Relaxed structures from a DFT study of gaseous Ir(chd); name: (1,3-cyclohexadiene)iridium

They can include metastable forms and fragments. An ion may have rearranged or come apart. Learned potentials proposed many of the starting structures.

The neutral form of Ir(chd) (6 C, 8 H and 1 Ir atoms, doublet), relaxed in ωB97X-D3(BJ):
15
pbc="F F F"
Ir -1.879 -0.348 -0.352
C 0.725 -0.848 0.874
C 0.997 -0.777 -0.642
C -0.123 0.008 -1.318
C -0.51 1.297 -0.744
C -0.756 1.232 0.636
C -0.572 -0.11 1.189
H 1.553 -0.412 1.46
H 0.619 -1.894 1.199
H 1.969 -0.301 -0.863
H 1.028 -1.787 -1.078
H -0.125 -0.043 -2.415
H -0.762 2.181 -1.337
H -1.212 2.062 1.183
H -0.952 -0.26 2.208

The cation of Ir(chd) (6 C, 8 H and 1 Ir atoms, charge +1, singlet), relaxed in ωB97X-D3(BJ):
15
pbc="F F F"
Ir -1.881 -0.225 -0.345
C 0.738 -0.855 0.873
C 1.008 -0.782 -0.64
C -0.069 0.033 -1.328
C -0.537 1.279 -0.767
C -0.789 1.212 0.648
C -0.523 -0.087 1.22
H 1.57 -0.44 1.467
H 0.617 -1.897 1.202
H 1.986 -0.327 -0.869
H 1.027 -1.788 -1.084
H -0.105 -0.043 -2.422
H -0.829 2.151 -1.36
H -1.282 2.031 1.182
H -0.932 -0.261 2.224

The anion of Ir(chd) (6 C, 8 H and 1 Ir atoms, charge -1, triplet), relaxed in ωB97X-D3(BJ):
15
pbc="F F F"
Ir -1.919 -0.316 -0.36
C 0.72 -0.845 0.879
C 0.992 -0.777 -0.645
C -0.075 0.04 -1.367
C -0.555 1.261 -0.776
C -0.81 1.195 0.642
C -0.545 -0.078 1.255
H 1.59 -0.447 1.44
H 0.597 -1.894 1.197
H 1.998 -0.348 -0.835
H 1 -1.793 -1.075
H 0.009 0.029 -2.463
H -0.85 2.139 -1.361
H -1.306 2.022 1.164
H -0.846 -0.187 2.306
